Relaxed structures: amorphous Ti55Ta30Cu15

A learned potential made each cell by melting and quenching, and DFT then relaxed it at 0 K.

A cell of the glass, with its volume free (Cu15Ta29Ti54), relaxed in r2SCAN:
98
Lattice="11.8007 0 0 0 11.8007 0 0 0 11.8007" pbc="T T T"
Ti 5.072 1.741 0.079
Cu 5.757 9.062 0.118
Ti 8.323 5.861 0.216
Ti 10.683 7.465 0.197
Ta 2.23 11.391 0.189
Ta 9.997 1.374 0.276
Ta 0.895 2.347 0.431
Ta 1.597 6.809 0.385
Ti 4.248 6.183 0.531
Ti 11.384 4.778 0.628
Cu 3.784 3.599 0.995
Ta 3.338 8.974 0.982
Ta 6.447 4.145 1.18
Ti 7.532 1.535 1.698
Ti 0.577 9.04 1.69
Ta 4.879 11.383 1.756
Ti 6.45 7.175 1.925
Ta 0.077 0.059 1.973
Ti 9.243 3.565 1.969
Cu 7.143 9.8 1.965
Cu 9.16 11.206 2.057
Ta 1.799 4.76 2.176
Ti 2.692 1.497 2.324
Ti 9.559 8.754 2.35
Ti 11.504 6.558 2.796
Ta 8.797 6.119 2.908
Ta 5.199 2.171 3.082
Ti 0.109 2.94 3.123
Ti 2.742 7.348 3.14
Ti 2.364 10.342 3.222
Ti 4.295 5.041 3.302
Ti 4.974 9.088 3.413
Cu 6.672 4.944 3.628
Ta 9.909 1.124 3.819
Ti 6.93 11.665 3.826
Cu 7.479 8.576 4.067
Ti 11.553 10.104 4.202
Ta 7.568 2.672 4.316
Ta 0.877 0.797 4.634
Ti 4.085 11.611 4.597
Cu 3.122 2.538 4.733
Cu 9.047 10.408 4.688
Ti 10.613 4.753 4.783
Ti 1.74 4.631 4.916
Ti 9.614 7.653 4.975
Ti 0.921 7.504 5.197
Ti 5.934 6.965 5.304
Ti 5.191 3.974 5.636
Ta 3.413 8.992 5.59
Ti 8.15 5.221 5.769
Cu 9.556 2.608 6.03
Ta 6.211 9.981 5.984
Cu 8.153 0.526 6.098
Ta 5.563 1.243 6.091
Ta 3.457 6.272 6.201
Ti 1.512 10.667 6.372
Ti 10.637 0.03 6.486
Ti 0.218 2.866 6.509
Cu 11.102 9.133 6.554
Ti 2.786 1.303 6.907
Ti 10.629 6.625 7.026
Ti 8.674 9.808 7.191
Ti 7.371 2.943 7.414
Ta 1.074 5.341 7.507
Ti 4.395 10.991 7.729
Ti 5.755 5.393 7.771
Ti 7.822 7.182 7.808
Ta 5.005 8.095 7.787
Ta 3.269 3.813 7.906
Ti 1.629 8.189 7.891
Cu 0.615 0.892 7.996
Ti 9.887 4.422 8.035
Ti 6.936 0.239 8.472
Cu 11.559 10.443 8.557
Ta 9.663 1.805 8.717
Ti 5.078 1.945 8.776
Ti 10.198 8.535 9.246
Ti 2.232 10.861 9.194
Ta 3.324 6.278 9.348
Ta 6.799 9.535 9.345
Ti 0.262 3.168 9.44
Cu 7.55 4.609 9.5
Ti 9.167 11.136 9.619
Ta 0.028 6.073 9.838
Cu 9.195 6.36 9.795
Ti 2.747 1.71 10.013
Ti 3.783 8.724 10.15
Ti 5.059 4.192 10.331
Ta 6.151 6.832 10.27
Ti 0.055 0.461 10.368
Ta 4.763 11.28 10.518
Ti 1.007 8.865 10.589
Ti 7.479 2.206 10.653
Ti 9.705 3.754 10.745
Ta 2.181 4.418 10.864
Ti 8.262 8.58 11.491
Ta 10.54 10.221 11.702
Ti 7.369 11.315 11.702

A cell of the glass, with its volume free (Cu15Ta31Ti56), relaxed in r2SCAN:
102
Lattice="11.9769 0 0 0 11.9769 0 0 0 11.9769" pbc="T T T"
Ti 1.812 0.867 0.081
Ta 8.006 4.328 0.117
Ta 9.679 2.033 0.283
Cu 2.028 10.414 0.344
Cu 5.367 4.618 0.356
Ta 10.94 4.865 0.36
Ti 2.609 3.586 0.526
Ti 1.365 6.474 0.575
Ta 5.951 10.064 0.832
Cu 0.174 2.422 0.881
Ti 11.291 11.466 1.027
Ti 6.327 7.117 1.062
Ti 10.903 7.834 1.124
Ti 3.45 8.475 1.074
Ti 4.331 0.63 1.164
Ti 6.829 1.848 1.359
Ti 8.512 11.78 1.666
Ti 3.858 6.057 2.156
Ta 8.195 8.88 2.203
Ta 9.31 5.983 2.379
Ti 0.779 9.162 2.377
Ta 4.602 3.206 2.478
Cu 6.692 4.727 2.516
Ti 8.848 3.259 2.626
Ta 2.137 1.734 2.75
Ti 3.073 10.707 2.814
Ti 11.712 3.83 2.863
Ti 10.688 1.279 3.06
Cu 6.175 11.102 3.122
Cu 2.238 4.463 3.192
Ti 0.406 6.464 3.155
Ta 5.163 8.673 3.176
Cu 0.645 11.591 3.342
Ti 10.147 10.634 3.482
Ta 7.107 6.938 3.834
Ti 10.39 8.128 3.847
Ta 4.613 0.846 3.992
Ta 7.782 0.981 4.051
Ti 2.663 8.032 4.09
Ta 4.777 5.538 4.631
Cu 8.122 4.741 4.749
Ti 7.656 9.699 4.762
Ti 6.229 3.034 4.885
Ti 10.731 5.189 5.045
Cu 2.123 0.438 5.141
Ti 3.412 3.176 5.084
Ti 0.625 2.877 5.23
Ta 9.775 2.605 5.271
Cu 11.63 0.383 5.548
Ti 1.031 10.082 5.544
Ta 4.031 10.311 5.459
Ti 1.698 5.403 5.598
Ti 8.82 7.184 5.807
Ta 0.274 7.436 5.858
Ti 5.444 7.967 5.864
Ta 9.205 11.825 5.959
Ti 6.324 11.631 6.285
Ta 10.265 9.353 6.436
Ta 3.908 1.092 6.84
Ti 6.615 5.679 6.808
Cu 3.933 5.601 7.033
Ta 2.875 8.299 7
Ti 7.618 1.921 7.084
Ti 8.901 4.344 7.327
Ti 7.513 8.792 7.492
Ti 0.985 1.317 7.582
Ti 5.273 3.311 7.558
Ta 11.707 4.31 7.64
Ti 2.377 3.628 7.688
Ti 10.32 6.7 7.946
Ti 10.191 1.818 7.956
Ti 2.535 10.925 8.019
Ti 11.154 11.227 8.127
Ta 0.457 8.861 8.368
Ti 5.065 9.982 8.366
Ta 8.189 11.375 8.548
Ta 1.79 6.28 8.554
Ti 4.969 7.125 8.741
Cu 7.984 6.671 8.85
Ta 5.621 0.839 8.991
Ti 6.977 4.371 9.437
Ta 9.785 9.015 9.406
Ta 2.957 1.685 9.626
Ti 4.061 4.353 9.668
Ti 8.115 2.032 9.95
Ta 9.904 4.324 9.887
Ti 2.635 8.635 9.963
Cu 1.139 11.468 10.027
Ti 7.071 9.022 10.133
Ta 11.826 2.004 10.159
Ti 1.222 4.31 10.34
Ta 11.673 6.769 10.312
Ti 10.196 11.816 10.555
Cu 6.299 6.354 10.717
Ti 4.005 11.165 10.782
Cu 4.897 8.487 10.962
Ti 0.04 9.508 11.142
Ti 5.267 2.363 11.227
Ta 6.946 11.844 11.154
Ti 3.638 6.172 11.335
Ti 8.959 6.835 11.327
Ti 9.062 9.803 11.874

A cell of the glass, with its volume free (Cu15Ta29Ti54), relaxed in r2SCAN:
98
Lattice="11.7911 0 0 0 11.7911 0 0 0 11.7911" pbc="T T T"
Ti 2.092 7.425 0.25
Ti 3.851 0.317 0.287
Ti 5.6 7.23 0.342
Ti 8.649 8.037 0.357
Ta 8.023 2.838 0.469
Ti 11.368 3.105 0.516
Ti 2.283 3.854 0.566
Ta 8.274 11.257 0.6
Ti 5.388 4.496 1.011
Ti 11.455 9.077 1.232
Ta 2.165 10.187 1.246
Ta 5.746 10.138 1.284
Ta 0.14 5.798 1.495
Ta 7.805 5.591 1.593
Ti 10.396 0.618 1.698
Ta 6.023 1.195 1.719
Ta 1.521 1.309 1.882
Ti 3.142 5.774 2.276
Ti 4.021 8.427 2.337
Ti 3.832 2.487 2.557
Ti 9.414 9.802 2.643
Ti 9.789 4.091 2.74
Ta 9.774 7.221 2.817
Ti 7.032 8.115 2.808
Cu 8.5 1.653 2.86
Ta 1.399 7.852 3.042
Ti 3.927 11.542 3.087
Ti 6.716 3.628 3.191
Ti 1.223 3.804 3.199
Cu 5.66 5.999 3.222
Ta 0.442 11.018 3.408
Ti 7.377 11.28 3.413
Ti 11.229 1.919 3.936
Ti 11.241 5.805 4.432
Ti 3.878 4.348 4.455
Ti 5.523 1.527 4.628
Ta 2.186 1.237 4.739
Ti 8.381 5.533 4.676
Ti 3.89 7.192 4.686
Ta 5.53 9.636 4.652
Ti 11.193 8.765 4.799
Ta 2.581 9.823 4.815
Ti 8.371 8.94 5.039
Ti 9.875 11.542 4.987
Ti 1.846 5.873 5.082
Ti 8.331 2.323 5.269
Ta 6.14 4.363 5.891
Ti 6.304 7.184 5.854
Ta 7.334 11.503 6.03
Ti 1.194 3.53 6.126
Ta 10.413 3.991 6.236
Ti 0.345 10.677 6.407
Cu 11.329 1.452 6.468
Ti 1.416 8.029 6.541
Ta 3.793 2.761 6.624
Ta 4.244 11.617 6.553
Ti 9.699 7.069 6.721
Ta 4.127 8.673 6.964
Cu 9.644 9.9 7.124
Ti 6.345 1.99 7.197
Ti 3.5 5.792 7.317
Ti 0.468 5.793 7.623
Ti 6.857 9.286 7.573
Ti 8.236 4.062 7.677
Ta 1.725 1.184 7.782
Ti 9.21 1.345 7.786
Cu 7.369 6.293 7.868
Ti 2.176 10.114 8.226
Cu 6.516 11.726 8.484
Ti 5.379 4.246 8.649
Ti 11.428 8.518 8.59
Ta 11.466 3.122 8.811
Ti 2.602 3.645 9.004
Ti 10.164 5.743 8.966
Cu 4.679 10.383 8.982
Ti 11.46 11.501 9.044
Ta 4.143 1.262 9.133
Ti 5.36 7.339 9.113
Cu 2.339 7.522 9.126
Ti 8.622 7.922 9.335
Ti 8.666 10.812 9.254
Cu 7.075 2.389 9.617
Cu 9.135 3.479 9.945
Cu 2.294 11.328 10.313
Ta 0.827 5.272 10.439
Ta 6.653 9.358 10.51
Ti 1.367 1.82 10.618
Ti 7.127 5.394 10.597
Ta 3.847 5.607 10.568
Cu 0.994 9.325 10.63
Ta 9.825 1.115 10.715
Ti 6.366 0.433 10.921
Cu 10.261 9.917 10.935
Cu 11.098 7.492 10.986
Ta 3.88 9.154 11
Ti 4.87 2.769 11.255
Ta 9.767 5.295 11.607
Cu 0.226 11.532 11.765

A cell of the glass, with its volume free (Cu15Ta31Ti56), relaxed in r2SCAN:
102
Lattice="11.9675 0 0 0 11.9675 0 0 0 11.9675" pbc="T T T"
Ti 1.787 0.944 0.034
Cu 6.89 9.364 0.13
Ta 10.733 5.184 0.187
Ta 9.07 7.507 0.308
Ti 5.32 11.159 0.5
Cu 9.271 10.153 0.689
Ta 6.609 1.879 0.835
Ti 11.566 8.13 0.801
Ti 2.761 10.499 1.042
Cu 5.307 4.428 1.168
Ta 8.026 4.735 1.152
Ti 3.747 6.351 1.225
Ti 10.101 2.558 1.26
Ti 1.265 3.738 1.279
Ti 0.007 10.821 1.51
Cu 2.092 8.208 1.571
Ti 3.732 1.786 1.711
Ti 7.384 7.933 2.147
Ti 4.887 8.842 2.172
Ti 0.583 5.925 2.286
Ti 7.386 11.063 2.286
Cu 9.636 0.186 2.368
Ti 0.402 1.576 2.397
Cu 3.357 4.33 2.744
Cu 8.165 2.381 2.807
Ti 9.977 6.849 2.887
Cu 4.758 11.67 2.944
Ta 9.667 9.408 3.155
Ta 10.469 4.201 3.257
Ta 2.004 11.834 3.339
Ti 5.433 6.338 3.423
Ti 5.776 3.488 3.471
Cu 7.849 5.575 3.613
Ti 0.521 8.733 3.579
Ta 2.644 6.722 3.931
Ti 1.07 3.704 4.215
Ta 3.201 9.525 4.169
Ti 11.283 11.262 4.25
Ti 6.742 0.949 4.377
Ti 10.212 1.696 4.436
Ti 3.353 2.251 4.374
Ti 6.043 10.021 4.597
Ti 7.875 7.923 4.849
Ti 11.896 6.143 4.891
Ta 8.165 3.568 5.129
Cu 0.859 1.307 5.449
Ti 3.903 4.688 5.358
Ta 3.977 0.189 5.49
Cu 9.452 5.876 5.459
Ti 8.639 10.808 5.483
Ta 4.807 7.715 5.74
Ta 10.773 8.805 5.717
Ti 1.248 10.586 5.817
Ta 6.464 5.578 6.046
Ti 10.732 3.678 6.253
Ta 1.735 7.933 6.266
Ta 5.777 2.589 6.465
Ti 1.335 4.692 6.739
Ta 8.62 1.513 6.798
Ta 6.312 11.729 6.841
Cu 2.807 2.546 6.893
Ti 3.842 10.061 6.995
Ta 10.934 11.745 7.103
Ta 6.86 8.97 7.248
Ti 11.484 6.583 7.488
Cu 1.872 0.146 7.631
Ti 3.482 6.081 7.591
Ti 8.634 6.794 7.581
Ti 0.306 2.223 7.932
Cu 9.779 9.024 8.022
Ti 7.872 4.005 8.186
Ti 4.205 0.811 8.277
Ta 0.552 9.546 8.272
Ta 8.443 11.122 8.543
Ti 4.464 3.644 8.735
Ta 6.146 6.321 8.811
Ti 4.145 8.311 8.801
Ta 6.806 1.567 9.138
Ti 10.737 4.448 9.136
Ti 9.883 1.428 9.233
Ti 1.572 7.257 9.249
Ta 1.565 4.389 9.48
Cu 2.308 1.837 9.603
Ta 5.75 10.622 9.561
Ti 0.357 0 9.734
Ti 7.826 8.525 9.894
Ti 10.839 7.373 10.045
Ti 3.015 10.797 9.956
Ta 8.49 5.735 10.3
Ti 10.387 10.074 10.346
Ta 3.885 5.841 10.4
Ti 6.226 4.009 10.802
Ta 4.638 1.122 10.933
Ti 11.832 2.685 10.977
Ta 8.766 3.001 10.98
Ti 1.02 9.547 11.046
Ta 7.805 11.85 11.229
Ti 4.036 8.561 11.449
Ti 3.399 3.47 11.536
Ti 1.413 6.133 11.682
Ti 10.536 0.414 11.752
Ti 6.259 6.776 11.783

A cell of the glass, with its volume free (Cu15Ta29Ti54), relaxed in r2SCAN:
98
Lattice="11.7904 0 0 0 11.7904 0 0 0 11.7904" pbc="T T T"
Ti 2.944 1.127 0.086
Ti 11.036 1.746 0.08
Ti 8.066 0.974 0.21
Cu 10.836 9.222 0.424
Ta 0.811 11.208 0.4
Ti 8.113 9.98 0.522
Ta 11.054 4.696 0.632
Ta 7.001 7.442 0.556
Ti 6.129 2.895 0.696
Ta 2.228 5.611 0.712
Ti 9.636 7.081 0.988
Ti 3.229 10.236 1.34
Ti 8.076 4.849 1.411
Ti 1.09 2.942 1.708
Cu 0.19 7.13 1.692
Ti 5.271 0.581 1.774
Ta 10.005 11.513 1.834
Ta 3.752 3.443 1.962
Ti 4.781 6.407 2.093
Ti 9.858 2.655 2.337
Ti 5.733 9.326 2.372
Ta 0.391 9.671 2.632
Cu 7.498 2.093 2.704
Ti 2.506 7.785 2.818
Ti 9.09 8.886 2.798
Ti 2.964 0.618 2.95
Ti 0.307 0.611 3.136
Ti 7.668 11.365 3.149
Ti 6.183 4.247 3.206
Ta 10.144 5.409 3.234
Ti 7.429 6.72 3.36
Ta 1.203 5.338 3.453
Cu 2.911 9.994 4.005
Cu 2.332 2.888 4.123
Ti 4.887 2.08 4.188
Ta 11.188 7.746 4.305
Cu 9.513 1.14 4.392
Ta 3.881 5.165 4.441
Ti 5.135 11.006 4.54
Ta 11.532 3.062 4.592
Ti 4.581 8.055 4.686
Ta 7.226 9.069 4.752
Ta 8.528 4 4.898
Ta 10.046 10.374 4.851
Cu 7.155 1.628 5.041
Ti 0.974 10.029 5.429
Ti 2.447 0.824 5.648
Ta 1.822 7.379 5.614
Cu 11.632 0.648 5.748
Cu 5.965 3.717 5.866
Ti 6.293 6.241 5.895
Ti 8.817 7.041 5.856
Ti 1.835 4.583 6.045
Ti 10.897 5.246 6.155
Ti 7.733 11.368 6.289
Cu 3.701 2.96 6.413
Ti 9.676 2.332 6.673
Ti 5.051 0.644 6.838
Ta 3.455 10.058 6.784
Ti 11.115 8.555 6.992
Ti 5.941 9.046 7.101
Ta 3.917 6.602 7.215
Ta 0.483 2.665 7.516
Ti 7.06 2.153 7.608
Ta 8.186 4.69 7.62
Ti 10.261 11.501 7.704
Ta 8.648 9.264 7.908
Ti 1.302 11.222 7.855
Ti 0.866 5.953 8.149
Ti 5.103 4.162 8.341
Cu 2.659 4.067 8.395
Ti 9.902 6.751 8.44
Ti 1.849 8.43 8.369
Ti 3.128 1.474 8.718
Ta 6.489 6.593 8.777
Cu 5.008 10.876 8.878
Cu 4.293 8.52 9.118
Ti 7.6 11.506 9.088
Ta 10.638 4.242 9.211
Ti 9.42 1.807 9.366
Ti 11.629 9.472 9.695
Ta 0.609 1.031 9.826
Ta 3.116 6.168 9.92
Ta 7.11 3.544 10.024
Ta 6.759 8.928 10.003
Ti 5.499 1.336 10.149
Ti 2.801 10.526 10.197
Cu 9.317 8.384 10.494
Ti 9.95 11.242 10.509
Ta 1.169 3.81 10.558
Ta 8.627 5.775 10.574
Ti 11.73 6.646 10.626
Ti 3.83 3.435 10.865
Ti 5.511 5.375 11.347
Cu 9.092 3.26 11.536
Ti 5.474 10.624 11.567
Ti 4.385 8.066 11.662
Ti 1.662 8.415 11.712

A cell of the glass, with its volume free (Cu15Ta31Ti56), relaxed in r2SCAN:
102
Lattice="11.9631 0 0 0 11.9631 0 0 0 11.9631" pbc="T T T"
Cu 8.653 0.061 0.067
Ta 3.878 2.996 0.234
Cu 10.255 10.118 0.167
Ta 4.219 6.031 0.484
Ti 10.673 2.791 0.561
Ti 6.435 4.116 0.582
Ti 8.96 5.052 0.728
Ti 5.419 8.974 0.821
Ti 3.645 0 0.855
Ta 2.695 9.085 1.056
Cu 11.031 6.675 1.175
Ti 8.189 1.915 1.456
Ti 6.345 11.547 1.602
Ti 10.927 0.132 1.793
Ti 6.742 6.556 1.825
Ti 9.047 8.104 1.83
Ta 1.725 6.64 1.858
Ti 11.873 9.167 1.949
Ti 0.827 2.068 2.21
Ti 2.576 4.056 2.376
Ti 11.709 4.675 2.429
Ta 5.491 2.111 2.516
Ta 1.547 11.279 2.564
Ti 8.855 10.798 2.684
Ta 5.044 4.807 3.091
Ti 4.398 7.439 3.083
Ti 7.862 3.931 3.202
Cu 9.411 6.079 3.242
Ta 4.296 10.579 3.208
Ta 6.719 9.07 3.257
Ti 10.334 2.355 3.444
Ti 3.069 1.377 3.673
Ta 2.052 8.689 3.773
Ta 7.539 1.105 3.983
Ti 11.641 7.14 4.145
Ti 7.048 6.412 4.37
Ta 11.515 10.004 4.474
Ta 0.986 3.544 4.624
Ti 9.032 8.697 4.614
Ti 2.368 6.025 4.651
Ti 0.33 0.868 4.783
Cu 10.614 4.636 4.914
Cu 3.683 3.516 4.963
Cu 7.074 10.682 5.137
Ta 9.689 0.016 5.255
Ti 6.214 3.095 5.335
Ti 2.443 11.037 5.389
Ta 4.893 0.508 5.507
Ti 4.37 8.962 5.55
Ti 9.047 2.934 5.824
Cu 9.35 6.401 5.847
Ti 4.713 6.136 6.153
Ti 1.501 8.59 6.325
Cu 0.224 5.822 6.475
Ta 6.893 8.017 6.587
Ti 2.541 1.61 6.652
Ti 7.357 0.801 6.775
Cu 2.293 4.27 6.842
Ti 7.293 5.096 6.773
Ti 10.719 8.453 6.758
Ti 11.837 2.686 6.896
Ti 11.868 11.051 7.053
Ta 8.716 10.258 7.264
Ta 4.733 3.705 7.535
Ti 5.821 10.592 7.481
Ti 2.346 6.669 7.761
Ti 9.881 0.963 7.944
Ti 10.089 4.71 7.913
Ta 3.172 11.154 8.038
Ta 7.708 2.844 8.27
Ti 4.166 8.584 8.315
Ti 5.165 1.134 8.516
Ta 8.878 7.166 8.551
Ti 6.015 6.319 8.685
Ta 0.897 0.647 8.938
Ti 11.704 7.19 8.872
Ta 0.921 4.711 9.017
Ti 1.191 9.466 8.995
Ti 2.846 2.623 9.362
Ta 7.148 8.98 9.379
Ti 10.297 9.819 9.421
Ta 7.741 11.842 9.467
Ti 11.199 2.819 9.702
Ti 3.725 5.255 9.736
Cu 8.162 4.951 9.899
Ti 5.732 3.656 10.02
Ti 5.283 10.715 10.346
Cu 3.26 0.414 10.423
Ta 2.122 7.053 10.558
Cu 4.702 7.914 10.621
Cu 3.037 9.781 10.61
Ti 10.713 0.412 10.68
Ta 10.798 5.446 10.734
Ta 8.617 2.541 10.764
Cu 9.5 7.79 11.137
Ta 6.982 6.8 11.246
Ta 5.972 1.341 11.42
Ti 0.052 8.305 11.427
Ti 1.218 1.725 11.522
Ti 1.413 4.526 11.836
Ta 0.938 10.974 11.771
Ti 7.789 9.733 11.939
